Relaxed structures from a DFT study of these cases:
- an O vacancy with added NH near the interface of amorphous HfO2 on amorphous In2O3
- an O vacancy near the interface of amorphous HfO2 on amorphous In2O3

They can include metastable forms and reference structures, such as a clean host or a free molecule. Learned potentials proposed many of the starting structures, and made any amorphous part.

A periodic cell (HHf40In52NO157, charge +3, net moment 1 μB), relaxed in r2SCAN:
251
Lattice="11 0 0 0 11 0 0 0 26.2338" pbc="T T T"
Hf 7.715 8.127 0.205
O 5.831 9.48 0.243
Hf 5.541 5.498 0.268
O 9.526 7.159 0.284
O 10.946 4.567 0.385
O 1.038 0.833 0.549
O 3.843 6.454 0.476
In 1.765 5.68 0.614
In 9.816 0.214 0.662
O 7.709 0.875 0.753
O 2.686 3.68 0.949
O 2.775 9.706 1.097
In 5.694 0.358 1.373
In 0.729 2.89 1.357
In 4.276 8.296 1.352
O 3.758 1.296 1.56
O 6.439 7.194 1.571
O 8.658 9.366 1.631
O 9.877 1.997 1.894
In 10.73 8.344 1.868
In 7.896 2.874 2.014
O 5.557 4.622 2.044
O 1.526 7.28 2.056
In 2.102 0.173 2.435
O 6.074 2.033 2.631
In 4.178 3.09 2.652
O 0.969 4.77 2.842
O 0.176 10.203 3.025
O 8.166 4.715 3.118
O 5.577 10.2 3.216
O 1.325 1.974 3.266
In 7.467 9.274 3.288
In 6.301 6.053 3.404
O 4.287 7.482 3.358
In 10.113 5.378 3.536
In 2.361 6.461 3.744
O 10.03 7.482 3.696
In 10.259 1.493 3.938
O 8.225 2.024 4.07
O 3.487 4.548 4.105
O 7.121 7.647 4.415
O 2.644 10.595 4.49
In 6.302 0.99 4.568
O 4.298 2.038 4.62
In 1.585 3.618 4.588
O 10.416 3.495 4.832
In 4.217 9.087 4.785
O 7.872 10.48 4.916
In 0.753 9.595 4.984
O 2.227 8.079 5.203
In 8.117 3.763 5.261
O 6.302 5.114 5.353
O 1.296 5.614 5.498
O 9.177 5.564 5.629
In 8.893 7.586 5.551
O 10.712 0.5 5.693
In 4.744 3.748 5.783
In 3.182 0.905 6.117
O 5.07 10.731 6.119
O 6.654 2.497 6.178
O 1.829 2.623 6.421
O 10.33 8.901 6.435
O 4.572 7.966 6.598
In 8.982 10.582 6.632
In 10.762 4.857 6.796
In 2.596 6.768 6.899
In 5.954 6.397 7.109
O 7.54 7.949 7.118
O 4.108 5.239 7.185
O 4.2 2.364 7.449
In 0.323 1.641 7.535
O 9.8 3.163 7.634
O 1.883 10.961 7.636
In 5.684 9.44 7.792
In 6.039 1.496 7.897
O 7.398 10.849 8.032
O 1.469 5.057 8.1
O 10.116 0.135 8.386
In 2.91 3.66 8.448
O 9.786 6.021 8.411
O 1.577 7.746 8.422
In 0.438 9.441 8.54
O 7.184 5.237 8.566
O 4.713 0.009 9.031
In 8.174 7.277 9.017
O 5.9 7.781 9.055
O 1.504 2.202 9.363
In 8.986 4.013 9.382
In 0.555 6.248 9.511
In 2.711 0.429 9.631
O 9.631 8.798 9.599
O 6.543 2.39 9.691
In 8.644 10.931 9.93
O 4.043 4.261 10.054
In 6.064 4.437 10.13
O 1.422 10.006 10.433
O 10.642 4.62 10.543
O 9.382 1.973 10.571
O 6.763 10.151 10.837
In 5.569 0.899 10.899
In 0.392 2.722 11.126
O 7.868 7.368 11.143
In 5.713 8.073 11.081
O 7.877 4.376 11.295
O 3.603 1.274 11.4
O 0.557 7.116 11.391
O 3.598 7.468 11.355
In 3.622 5.417 11.746
O 5.694 5.925 11.659
In 9.705 8.249 11.697
O 1.897 4.239 11.915
In 2.002 8.645 11.894
O 9.174 10.315 11.922
In 8.356 2.666 12.387
O 6.748 1.353 12.536
In 0.105 5.399 12.655
O 0.948 1.442 12.818
In 7.516 5.937 12.768
In 2.977 2.479 13.026
O 10.269 3.543 12.985
O 5.965 8.841 13.049
In 7.354 10.429 13.104
O 9.404 6.782 13.326
O 0.231 8.935 13.274
O 4.295 4.109 13.383
In 10.508 10.876 13.374
O 3.156 9.113 13.587
O 9.217 1.471 13.999
O 7.236 3.68 14.26
O 1.594 3.675 14.407
O 0.747 6.397 14.452
O 8.845 9.405 14.533
O 3.7 1.194 14.631
O 6.29 6.249 14.551
Hf 4.884 8.342 14.602
Hf 0.093 2.449 14.651
In 2.397 10.536 14.876
Hf 5.416 4.317 14.996
Hf 10.341 7.95 14.989
H 1.866 8.104 15
O 6.921 0.364 15.128
O 0.531 0.358 15.215
N 3.612 6.66 15.184
Hf 7.993 2.221 15.606
O 9.734 3.547 15.643
Hf 1.997 5.232 15.564
O 1.38 8.59 15.69
O 6.494 8.56 15.788
O 4.114 9.763 15.93
O 9.151 6.479 16.112
Hf 5.038 0.654 16.158
O 3.493 3.963 16.193
O 5.937 2.616 16.273
Hf 8.095 10.04 16.443
Hf 7.193 6.816 16.531
O 3.257 6.884 16.487
O 9.194 0.796 16.561
O 0.933 2.308 16.681
O 5.776 5.322 16.817
O 10.037 9.205 16.777
Hf 9.609 4.718 17.247
O 0.827 5.159 17.161
Hf 0.107 0.649 17.454
O 8.145 3.214 17.457
O 6.303 10.731 17.475
O 3.663 1.052 17.613
Hf 2.692 2.852 17.704
Hf 2.232 8.316 17.704
O 7.829 8.317 17.823
O 1.55 10.221 17.863
Hf 6.392 3.929 18.095
O 0.525 7.509 18.224
O 7.764 5.603 18.261
O 4.536 3.264 18.603
Hf 9.825 8.614 18.803
O 8.506 10.356 18.769
O 1.535 1.528 19.025
O 10.112 1.482 19.046
O 10.416 4.344 19.005
O 2.893 6.523 19.149
Hf 6.562 9.661 19.129
O 3.274 9.034 19.286
O 2.144 3.918 19.443
Hf 1.016 5.752 19.391
O 5.809 7.814 19.379
Hf 2.971 0.079 19.473
O 9.126 7.148 19.925
O 5.021 10.763 19.9
Hf 0.255 2.841 20.15
O 6.195 4.438 20.102
Hf 7.198 6.38 20.221
O 10.512 9.834 20.237
Hf 8.956 0.553 20.436
Hf 4.177 3.546 20.546
Hf 3.991 7.483 20.495
O 7.237 1.767 20.579
O 0.56 7.311 20.733
O 3.637 1.641 20.831
O 7.234 10.198 21.03
O 0.34 4.832 21.213
O 1.95 10.663 21.235
O 8.458 5.101 21.307
O 9.607 2.419 21.352
O 5.488 6.566 21.48
Hf 5.695 0.719 21.585
Hf 0.852 9.024 21.746
Hf 7.502 3.447 21.839
O 3.248 4.736 21.852
Hf 9.922 6.473 21.891
O 1.119 2.403 21.988
O 7.806 7.564 21.965
O 2.822 7.964 22.033
O 5.415 2.794 22.128
O 9.356 0.063 22.372
O 10.024 8.47 22.649
O 4.278 10.87 22.716
Hf 2.502 1.012 22.824
Hf 8.072 9.509 22.888
Hf 1.351 4.378 23.019
O 6.482 4.739 23.182
Hf 10.253 1.715 23.308
O 0.626 6.381 23.259
Hf 6.537 6.758 23.38
O 6.805 0.289 23.474
O 8.252 2.751 23.528
Hf 4.458 4.396 23.584
O 6.182 8.795 23.626
O 3.012 2.815 23.745
O 0.838 0.535 23.838
O 1.185 8.975 23.815
O 9.171 6.246 23.896
O 10.791 3.593 23.999
O 4.615 6.414 23.983
Hf 2.649 7.274 24.038
O 2.561 5.195 24.44
Hf 5.045 10.261 24.536
Hf 10.486 7.825 24.707
O 3.16 0.428 24.846
O 8.59 8.977 24.789
O 3.534 8.895 24.928
O 9.363 1.062 25.027
Hf 7.443 1.743 25.111
In 9.39 4.677 25.273
O 6.926 6.523 25.402
O 5.497 1.109 25.546
O 4.986 3.862 25.466
Hf 1.773 10.104 25.533
O 1.282 7.312 25.609
In 3.553 2.248 25.842
O 7.835 3.563 26.169
O 10.884 9.482 26.214

A periodic cell (HHf40In52NO157, charge +2), relaxed in r2SCAN:
251
Lattice="11 0 0 0 11 0 0 0 26.2338" pbc="T T T"
Hf 7.72 8.131 0.192
Hf 5.565 5.486 0.281
O 9.524 7.169 0.27
O 5.824 9.479 0.251
O 10.948 4.569 0.376
In 1.782 5.67 0.532
O 3.866 6.438 0.501
O 1.035 0.847 0.557
In 9.817 0.231 0.65
O 7.707 0.884 0.746
O 2.681 3.676 0.977
O 2.756 9.685 1.104
In 4.278 8.295 1.337
In 5.695 0.36 1.375
In 0.716 2.91 1.387
O 3.75 1.284 1.576
O 6.468 7.191 1.581
O 8.654 9.373 1.624
O 9.866 2.003 1.904
In 10.725 8.334 1.851
In 7.885 2.882 2.011
O 1.497 7.226 2.031
O 5.568 4.618 2.064
In 2.087 0.17 2.432
O 6.067 2.032 2.632
In 4.171 3.091 2.653
O 0.933 4.736 2.867
O 0.176 10.183 3.024
O 8.164 4.715 3.138
O 5.585 10.202 3.221
O 1.307 1.961 3.292
O 4.28 7.484 3.349
In 7.472 9.265 3.28
In 6.303 6.057 3.415
In 10.105 5.391 3.565
In 2.354 6.448 3.725
O 9.998 7.496 3.694
In 10.24 1.496 3.949
O 8.208 2.023 4.073
O 3.469 4.545 4.108
O 7.093 7.661 4.438
O 2.644 10.589 4.487
In 6.301 0.982 4.57
O 4.295 2.039 4.62
In 1.562 3.618 4.607
In 4.219 9.082 4.783
O 10.385 3.488 4.873
O 7.884 10.467 4.917
In 0.747 9.595 4.983
O 2.219 8.07 5.19
In 8.113 3.764 5.275
O 6.299 5.115 5.364
O 1.267 5.62 5.497
In 8.871 7.602 5.561
O 10.699 0.496 5.699
O 9.165 5.581 5.652
In 4.742 3.746 5.783
In 3.179 0.904 6.108
O 5.071 10.727 6.116
O 6.65 2.491 6.186
O 1.822 2.628 6.433
O 10.327 8.899 6.446
O 4.564 7.966 6.598
In 8.97 10.587 6.648
In 10.747 4.876 6.827
In 2.58 6.77 6.893
In 5.937 6.395 7.129
O 7.526 7.957 7.149
O 4.092 5.239 7.167
O 4.192 2.36 7.45
In 0.306 1.644 7.54
O 1.872 10.965 7.608
O 9.798 3.175 7.668
In 5.676 9.434 7.81
In 6.033 1.488 7.905
O 1.466 5.082 8.104
O 7.393 10.842 8.05
O 10.1 0.136 8.397
In 2.888 3.662 8.433
O 1.609 7.758 8.449
O 7.207 5.248 8.548
O 9.819 6.031 8.457
In 0.425 9.435 8.517
O 4.709 0.008 9.016
In 8.195 7.269 9.023
O 5.832 7.77 9.082
O 1.482 2.217 9.352
In 9.031 4.001 9.445
In 2.717 0.471 9.586
In 0.594 6.255 9.566
O 9.651 8.795 9.624
O 6.527 2.371 9.703
O 4.052 4.301 9.995
In 8.645 10.918 9.976
In 6.084 4.428 10.091
O 1.402 10.066 10.364
O 9.396 1.966 10.611
O 10.681 4.63 10.591
O 6.731 10.105 10.823
In 5.554 0.872 10.918
O 7.9 7.362 11.133
In 5.79 8.083 11.118
In 0.406 2.703 11.175
O 7.876 4.339 11.307
O 3.584 1.263 11.374
O 0.654 7.139 11.439
O 5.704 5.929 11.574
O 3.54 7.497 11.698
In 9.736 8.238 11.732
O 1.921 4.123 11.925
In 3.72 5.174 11.851
In 1.928 8.869 11.926
O 9.116 10.292 11.968
In 8.344 2.634 12.447
O 6.772 1.267 12.521
In 0.176 5.396 12.735
In 7.553 5.94 12.733
O 0.931 1.413 12.877
O 10.263 3.565 13.021
In 2.959 2.373 13.093
N 3.541 6.927 13.131
O 5.909 8.743 13.099
O 0.207 8.975 13.249
In 7.274 10.335 13.163
O 4.492 3.813 13.296
O 9.467 6.749 13.3
H 2.569 7.056 13.436
O 3.213 9.495 13.457
In 10.388 10.868 13.498
O 9.221 1.494 14.065
O 7.312 3.469 14.282
O 1.639 3.757 14.441
O 6.391 6.03 14.502
O 0.763 6.323 14.604
Hf 4.581 8.319 14.598
O 8.859 9.365 14.574
O 3.678 1.155 14.703
Hf 0.114 2.549 14.681
In 2.254 10.58 14.89
Hf 5.527 4.151 14.955
O 6.9 0.294 15.148
Hf 10.467 7.935 15.069
O 0.435 0.461 15.273
Hf 2.296 5.347 15.594
O 1.259 8.768 15.611
Hf 8.002 2.106 15.694
O 6.317 8.468 15.707
O 9.71 3.517 15.759
O 3.416 7.063 15.912
O 3.662 3.897 16.021
O 3.898 9.728 16.059
Hf 4.983 0.618 16.215
O 9.125 6.426 16.15
O 5.961 2.52 16.338
Hf 7.119 6.803 16.445
Hf 8.081 9.944 16.456
O 9.154 0.699 16.642
O 0.938 2.362 16.694
O 5.793 5.258 16.765
O 10.01 9.108 16.843
Hf 9.382 4.696 17.325
Hf 2.346 8.457 17.256
O 1.667 4.988 17.364
Hf 0.114 0.708 17.471
O 6.289 10.677 17.498
O 8.083 3.151 17.567
O 3.675 1.111 17.652
Hf 2.629 3.009 17.698
O 7.756 8.288 17.742
O 1.549 10.302 17.806
Hf 6.319 3.922 18.117
O 0.766 7.414 18.051
O 7.687 5.576 18.294
O 4.458 3.364 18.59
O 10.611 4.439 18.811
Hf 10.024 8.555 18.84
O 8.557 10.252 18.82
O 1.509 1.555 19.014
O 10.07 1.55 19.046
O 3.207 8.954 19.099
Hf 6.611 9.604 19.122
Hf 2.951 0.049 19.383
Hf 1.23 5.787 19.37
O 5.837 7.778 19.358
O 3.179 6.203 19.525
O 2.149 3.827 19.605
O 9.064 7.191 19.902
O 4.973 10.615 19.931
Hf 0.245 2.885 20.139
O 6.153 4.437 20.14
Hf 7.159 6.38 20.239
O 10.602 9.896 20.211
Hf 8.947 0.554 20.417
Hf 4.117 3.601 20.549
Hf 4.035 7.619 20.479
O 7.215 1.765 20.57
O 0.496 7.404 20.562
O 3.701 1.634 20.774
O 7.219 10.208 21.04
O 0.325 4.879 21.174
O 1.992 10.672 21.217
O 8.462 5.095 21.287
O 9.59 2.45 21.351
Hf 5.645 0.721 21.531
O 5.479 6.633 21.512
Hf 0.88 9.048 21.722
Hf 7.475 3.45 21.834
Hf 9.922 6.491 21.832
O 1.111 2.419 21.976
O 3.215 4.689 21.965
O 7.809 7.555 21.988
O 2.79 8.005 22.016
O 5.391 2.8 22.158
O 9.35 0.078 22.352
O 10.028 8.488 22.609
O 4.275 10.891 22.73
Hf 2.494 1.024 22.812
Hf 8.062 9.524 22.874
Hf 1.342 4.405 23.008
O 6.474 4.756 23.183
O 0.68 6.44 23.162
Hf 10.246 1.737 23.288
Hf 6.49 6.78 23.376
O 6.805 0.294 23.498
O 8.237 2.768 23.531
Hf 4.458 4.365 23.608
O 6.173 8.809 23.635
O 0.832 0.554 23.818
O 2.996 2.797 23.794
O 1.174 9.006 23.803
O 9.243 6.249 23.882
O 10.781 3.609 23.986
O 4.579 6.399 23.99
Hf 2.634 7.281 24
O 2.504 5.201 24.495
Hf 5.038 10.28 24.535
Hf 10.479 7.849 24.67
O 8.596 8.986 24.776
O 3.148 0.412 24.855
O 3.529 8.887 24.921
O 9.36 1.076 25.017
Hf 7.434 1.736 25.093
In 9.385 4.682 25.266
O 6.926 6.527 25.396
O 4.971 3.857 25.502
Hf 1.772 10.087 25.53
O 5.482 1.116 25.56
O 1.271 7.339 25.581
In 3.522 2.233 25.859
O 7.821 3.583 26.173
O 10.877 9.495 26.214

A periodic cell (HHf40In52NO157, charge +4), relaxed in r2SCAN:
251
Lattice="11 0 0 0 11 0 0 0 26.2338" pbc="T T T"
Hf 7.714 8.133 0.209
O 5.835 9.483 0.238
Hf 5.544 5.499 0.276
O 9.524 7.155 0.282
O 10.953 4.569 0.395
O 3.847 6.459 0.482
O 1.042 0.827 0.551
In 1.775 5.678 0.609
In 9.815 0.216 0.662
O 7.712 0.88 0.754
O 2.693 3.68 0.948
O 2.771 9.692 1.106
In 5.701 0.358 1.376
In 0.737 2.883 1.351
In 4.294 8.3 1.362
O 3.763 1.291 1.56
O 6.441 7.199 1.578
O 8.66 9.365 1.634
O 9.884 1.997 1.892
In 10.726 8.349 1.873
In 7.904 2.873 2.019
O 5.563 4.617 2.047
O 1.519 7.273 2.06
In 2.11 0.17 2.441
O 6.082 2.029 2.636
In 4.186 3.083 2.657
O 0.988 4.785 2.846
O 0.18 10.204 3.028
O 8.174 4.713 3.118
O 5.577 10.187 3.209
O 1.336 1.978 3.26
In 7.467 9.263 3.291
In 6.309 6.046 3.407
O 4.291 7.475 3.362
In 10.12 5.375 3.534
In 2.374 6.456 3.749
O 10.036 7.479 3.698
In 10.27 1.488 3.934
O 8.237 2.02 4.072
O 3.499 4.541 4.109
O 7.126 7.638 4.422
O 2.649 10.589 4.491
In 6.31 0.984 4.568
O 4.305 2.028 4.622
In 1.599 3.613 4.589
O 10.433 3.494 4.822
In 4.221 9.081 4.788
O 7.875 10.475 4.912
In 0.759 9.587 4.984
O 2.234 8.073 5.207
In 8.126 3.757 5.262
O 6.311 5.103 5.353
O 1.313 5.607 5.504
O 9.187 5.556 5.629
In 8.901 7.578 5.554
O 10.723 0.495 5.691
In 4.754 3.737 5.786
In 3.192 0.895 6.117
O 5.077 10.72 6.118
O 6.663 2.49 6.178
O 1.84 2.616 6.423
O 10.337 8.893 6.437
O 4.578 7.955 6.601
In 8.992 10.579 6.622
In 10.777 4.845 6.787
In 2.609 6.76 6.903
In 5.964 6.387 7.096
O 7.544 7.939 7.119
O 4.119 5.226 7.193
In 0.335 1.628 7.531
O 4.21 2.349 7.453
O 9.811 3.151 7.623
O 1.892 10.944 7.636
In 5.697 9.429 7.784
In 6.05 1.482 7.892
O 7.41 10.839 8.024
O 1.475 5.043 8.103
O 10.13 0.12 8.383
In 2.919 3.648 8.442
O 9.785 6.007 8.408
O 1.587 7.734 8.429
In 0.443 9.426 8.535
O 7.188 5.232 8.563
In 8.175 7.268 9.019
O 4.728 10.994 9.034
O 5.914 7.778 9.062
O 1.521 2.182 9.361
In 8.992 4.012 9.358
In 0.553 6.239 9.501
In 2.723 0.403 9.624
O 9.633 8.78 9.602
O 6.558 2.382 9.686
In 8.658 10.918 9.914
O 4.05 4.23 10.065
In 6.069 4.426 10.118
O 1.432 9.985 10.443
O 10.647 4.606 10.537
O 9.398 1.961 10.551
O 6.796 10.171 10.838
In 5.58 0.899 10.892
In 0.402 2.705 11.106
In 5.728 8.065 11.08
O 7.859 7.353 11.162
O 7.887 4.368 11.279
O 3.61 1.233 11.407
O 0.54 7.104 11.387
O 3.613 7.453 11.358
In 3.623 5.398 11.741
O 5.699 5.903 11.677
In 9.693 8.239 11.7
O 1.898 4.223 11.914
In 1.998 8.607 11.888
O 9.194 10.313 11.914
In 8.377 2.65 12.342
O 6.738 1.389 12.549
In 0.093 5.381 12.627
O 0.946 1.427 12.811
In 7.509 5.886 12.781
In 2.976 2.45 13.008
O 10.269 3.527 12.979
O 5.935 8.924 13.019
In 7.378 10.467 13.094
O 9.383 6.759 13.345
O 0.234 8.913 13.284
O 4.266 4.101 13.405
In 10.526 10.859 13.367
O 3.107 8.957 13.663
O 9.206 1.464 13.982
O 7.244 3.784 14.263
O 1.583 3.635 14.393
O 0.77 6.402 14.412
O 8.864 9.428 14.522
O 3.696 1.161 14.616
Hf 0.075 2.42 14.644
O 6.106 6.325 14.558
Hf 4.965 8.319 14.581
In 2.413 10.504 14.883
Hf 5.395 4.304 15.006
Hf 10.322 7.957 14.989
H 1.846 8.155 14.984
O 6.929 0.376 15.127
O 0.546 0.341 15.216
N 3.566 6.694 15.225
Hf 1.936 5.179 15.533
Hf 7.989 2.239 15.582
O 9.733 3.548 15.632
O 1.364 8.565 15.727
O 6.558 8.584 15.768
O 4.145 9.736 15.918
O 9.115 6.475 16.101
Hf 5.039 0.638 16.155
O 5.926 2.618 16.241
O 3.482 4.005 16.201
O 3.22 6.891 16.438
Hf 8.1 10.06 16.448
O 9.204 0.822 16.545
Hf 7.19 6.834 16.575
O 0.935 2.322 16.673
O 5.771 5.326 16.822
O 10.009 9.181 16.774
O 0.778 5.178 17.119
Hf 9.595 4.718 17.241
O 8.131 3.214 17.441
Hf 0.103 0.679 17.464
O 6.301 10.733 17.473
O 3.65 1.042 17.598
Hf 2.697 2.85 17.711
Hf 2.188 8.345 17.759
O 7.808 8.32 17.853
O 1.51 10.226 17.906
Hf 6.391 3.932 18.105
O 0.492 7.513 18.237
O 7.76 5.605 18.27
O 4.54 3.25 18.601
Hf 9.805 8.63 18.819
O 8.502 10.375 18.756
O 10.111 1.499 19.048
O 1.538 1.552 19.023
O 10.414 4.357 18.997
O 2.866 6.568 19.097
Hf 6.551 9.674 19.139
O 3.259 9.055 19.315
O 2.146 3.946 19.427
Hf 0.996 5.763 19.401
O 5.785 7.827 19.373
Hf 2.97 0.1 19.501
O 9.121 7.158 19.934
O 5.018 10.783 19.903
O 6.18 4.454 20.1
Hf 0.25 2.856 20.16
Hf 7.19 6.394 20.237
O 10.497 9.844 20.249
Hf 8.952 0.565 20.441
Hf 3.978 7.48 20.497
O 7.234 1.78 20.578
Hf 4.18 3.556 20.551
O 0.563 7.318 20.742
O 3.626 1.655 20.838
O 7.237 10.206 21.028
O 0.336 4.839 21.212
O 1.936 10.68 21.242
O 8.454 5.109 21.301
O 9.606 2.429 21.352
O 5.482 6.587 21.481
Hf 5.698 0.729 21.599
Hf 7.501 3.457 21.846
O 3.251 4.759 21.84
Hf 0.847 9.035 21.758
Hf 9.915 6.481 21.903
O 1.118 2.418 21.989
O 7.803 7.569 21.971
O 2.82 7.975 22.033
O 5.413 2.804 22.127
O 9.35 0.077 22.376
O 10.021 8.479 22.653
O 4.272 10.881 22.716
Hf 2.498 1.025 22.835
Hf 8.071 9.521 22.895
Hf 1.347 4.386 23.027
O 6.477 4.754 23.173
Hf 10.249 1.726 23.315
O 0.623 6.388 23.261
Hf 6.533 6.771 23.393
O 6.802 0.299 23.468
O 8.247 2.758 23.529
Hf 4.455 4.409 23.586
O 6.18 8.807 23.623
O 3.01 2.829 23.743
O 0.833 0.547 23.842
O 1.184 8.985 23.82
O 9.166 6.253 23.899
O 10.787 3.607 24.002
O 4.611 6.427 23.982
Hf 2.649 7.285 24.043
O 2.562 5.204 24.442
Hf 5.043 10.268 24.538
Hf 10.485 7.834 24.714
O 8.587 8.984 24.792
O 3.158 0.437 24.85
O 3.533 8.905 24.929
O 9.361 1.071 25.03
Hf 7.443 1.758 25.12
In 9.393 4.697 25.292
O 6.924 6.528 25.407
O 5.499 1.114 25.547
O 4.992 3.869 25.461
Hf 1.774 10.11 25.543
O 1.284 7.316 25.613
In 3.564 2.253 25.845
O 7.838 3.572 26.174
O 10.883 9.482 26.215

A periodic cell (HHf40In52NO157, charge +2), relaxed in r2SCAN:
251
Lattice="11 0 0 0 11 0 0 0 26.2338" pbc="T T T"
Hf 7.726 8.132 0.195
O 5.834 9.479 0.243
Hf 5.564 5.492 0.283
O 9.532 7.164 0.265
O 10.957 4.573 0.376
In 1.79 5.674 0.535
O 3.869 6.449 0.496
O 1.04 0.842 0.558
In 9.825 0.229 0.654
O 7.712 0.884 0.75
O 2.688 3.676 0.974
O 2.766 9.684 1.105
In 5.698 0.359 1.373
In 0.723 2.91 1.387
In 4.291 8.298 1.352
O 3.754 1.282 1.573
O 6.464 7.194 1.579
O 8.658 9.368 1.627
O 9.872 2.003 1.905
In 10.73 8.329 1.853
In 7.888 2.876 2.014
O 1.504 7.226 2.033
O 5.561 4.62 2.064
In 2.092 0.165 2.436
O 6.066 2.031 2.634
In 4.171 3.087 2.658
O 0.937 4.732 2.866
O 0.178 10.18 3.021
O 8.16 4.71 3.132
O 5.579 10.194 3.214
O 1.313 1.957 3.288
In 7.47 9.266 3.284
In 6.3 6.052 3.419
O 4.281 7.477 3.358
In 10.103 5.38 3.558
In 2.351 6.443 3.729
O 10.008 7.486 3.693
In 10.244 1.492 3.95
O 8.208 2.018 4.074
O 3.471 4.541 4.112
O 7.104 7.653 4.427
O 2.638 10.585 4.496
In 6.291 0.98 4.574
O 4.291 2.034 4.627
In 1.565 3.609 4.608
In 4.21 9.075 4.793
O 10.39 3.482 4.864
O 7.866 10.47 4.922
In 0.741 9.588 4.985
O 2.215 8.064 5.191
In 8.107 3.753 5.277
O 6.295 5.11 5.372
O 1.268 5.611 5.498
O 9.163 5.566 5.636
In 8.876 7.587 5.561
O 10.694 0.488 5.698
In 4.734 3.744 5.792
In 3.17 0.897 6.123
O 5.06 10.721 6.126
O 6.643 2.483 6.19
O 1.813 2.61 6.43
O 10.318 8.897 6.44
O 4.553 7.96 6.611
In 8.961 10.577 6.648
In 10.739 4.859 6.814
In 2.572 6.761 6.898
In 5.934 6.387 7.146
O 7.53 7.944 7.132
O 4.086 5.234 7.182
In 0.299 1.639 7.544
O 4.183 2.364 7.459
O 9.772 3.159 7.645
O 1.861 10.96 7.634
In 5.664 9.425 7.819
In 6.019 1.488 7.912
O 1.454 5.049 8.098
O 7.377 10.839 8.056
O 10.089 0.134 8.395
O 9.78 6.026 8.425
O 1.55 7.734 8.422
In 2.897 3.66 8.469
In 0.413 9.433 8.536
O 7.171 5.217 8.589
In 8.164 7.271 9.034
O 4.681 10.999 9.025
O 5.89 7.753 9.068
O 1.474 2.211 9.371
In 8.967 3.994 9.406
In 0.553 6.222 9.535
In 2.681 0.44 9.629
O 9.617 8.806 9.613
O 6.494 2.374 9.713
In 8.618 10.911 9.963
O 4.016 4.324 10.053
In 6.038 4.427 10.161
O 1.385 10.02 10.414
O 9.359 1.95 10.602
O 10.621 4.605 10.552
O 6.699 10.077 10.839
In 5.534 0.853 10.908
In 5.696 8.068 11.115
In 0.365 2.725 11.155
O 7.888 7.367 11.152
O 7.857 4.336 11.302
O 3.579 7.501 11.332
O 3.573 1.29 11.385
O 0.578 7.094 11.407
O 5.705 5.944 11.677
In 9.722 8.248 11.712
In 3.622 5.462 11.778
O 1.89 4.271 11.913
In 1.977 8.668 11.871
O 9.103 10.297 11.96
In 8.305 2.628 12.429
O 6.744 1.256 12.51
In 0.149 5.4 12.731
In 7.585 5.925 12.729
O 0.941 1.448 12.838
In 2.978 2.511 13.029
O 10.236 3.565 13.002
O 5.88 8.772 13.129
O 0.187 8.947 13.232
In 7.278 10.342 13.15
O 4.352 4.086 13.303
O 9.467 6.766 13.324
In 10.462 10.884 13.391
O 3.09 9.232 13.552
O 9.211 1.47 14.027
O 7.181 3.468 14.234
O 1.6 3.7 14.404
O 3.753 1.184 14.589
O 6.705 6.031 14.608
O 0.736 6.338 14.6
O 8.775 9.311 14.575
Hf 0.06 2.516 14.669
Hf 4.663 8.363 14.655
H 1.782 8.218 14.837
In 2.329 10.675 14.805
N 3.917 6.423 14.858
Hf 5.423 4.34 14.971
Hf 10.324 7.887 15.028
O 6.892 0.326 15.145
O 0.468 0.424 15.22
Hf 2.269 5.27 15.498
O 1.297 8.686 15.537
Hf 7.947 2.172 15.636
O 9.67 3.558 15.7
O 6.299 8.496 15.83
O 3.61 3.799 16.043
O 3.866 9.788 16.061
Hf 4.985 0.698 16.211
O 9.194 6.466 16.21
O 3.434 7.063 16.204
O 5.929 2.586 16.336
Hf 8.093 10.011 16.449
Hf 7.143 6.815 16.49
O 9.164 0.762 16.591
O 0.886 2.354 16.68
O 5.739 5.334 16.825
O 10.07 9.194 16.783
Hf 9.401 4.686 17.321
O 1.665 5.003 17.364
Hf 2.383 8.505 17.391
Hf 0.085 0.7 17.46
O 8.066 3.173 17.531
O 6.283 10.718 17.484
O 3.655 1.128 17.639
Hf 2.594 3.042 17.7
O 7.865 8.33 17.763
O 1.553 10.298 17.778
Hf 6.297 3.939 18.102
O 0.775 7.482 18.088
O 7.71 5.583 18.28
O 4.441 3.371 18.596
O 10.609 4.431 18.821
Hf 9.973 8.574 18.78
O 8.555 10.326 18.784
O 1.504 1.562 19.011
O 10.074 1.562 19.04
O 3.252 8.995 19.147
Hf 6.617 9.646 19.112
Hf 2.97 0.105 19.404
Hf 1.239 5.789 19.361
O 5.87 7.808 19.356
O 3.182 6.244 19.516
O 2.149 3.843 19.628
O 9.103 7.18 19.892
O 4.999 10.673 19.92
O 6.163 4.444 20.128
Hf 0.25 2.892 20.15
Hf 7.188 6.387 20.23
O 10.585 9.874 20.181
Hf 8.956 0.57 20.418
Hf 4.068 7.611 20.512
O 7.226 1.773 20.575
Hf 4.123 3.612 20.553
O 0.542 7.377 20.609
O 3.689 1.647 20.788
O 7.239 10.214 21.028
O 0.326 4.871 21.185
O 1.982 10.683 21.21
O 8.47 5.099 21.283
O 9.596 2.453 21.354
Hf 5.663 0.733 21.55
O 5.508 6.622 21.508
Hf 0.879 9.047 21.71
Hf 7.485 3.456 21.833
Hf 9.943 6.488 21.829
O 1.112 2.417 21.988
O 3.226 4.706 21.968
O 7.824 7.563 21.974
O 2.814 8.012 22.027
O 5.399 2.805 22.154
O 9.369 0.075 22.348
O 10.04 8.488 22.608
O 4.278 10.888 22.723
Hf 2.497 1.023 22.82
Hf 8.076 9.523 22.867
Hf 1.349 4.404 23.017
O 6.487 4.753 23.186
O 0.673 6.427 23.193
Hf 10.251 1.737 23.296
Hf 6.529 6.774 23.382
O 6.81 0.295 23.482
O 8.242 2.761 23.526
Hf 4.468 4.374 23.612
O 6.182 8.805 23.62
O 0.837 0.555 23.831
O 3.003 2.801 23.791
O 1.185 9.005 23.797
O 9.226 6.253 23.874
O 10.784 3.61 23.993
O 4.605 6.403 23.989
Hf 2.65 7.284 24.006
O 2.523 5.204 24.497
Hf 5.046 10.273 24.53
Hf 10.489 7.847 24.668
O 8.597 8.979 24.77
O 3.156 0.411 24.854
O 3.54 8.889 24.92
O 9.362 1.069 25.018
Hf 7.441 1.742 25.098
In 9.391 4.694 25.271
O 6.938 6.523 25.402
O 4.981 3.857 25.503
Hf 1.777 10.084 25.532
O 5.492 1.112 25.553
O 1.285 7.35 25.586
In 3.531 2.233 25.858
O 7.834 3.578 26.171
O 10.879 9.493 26.211
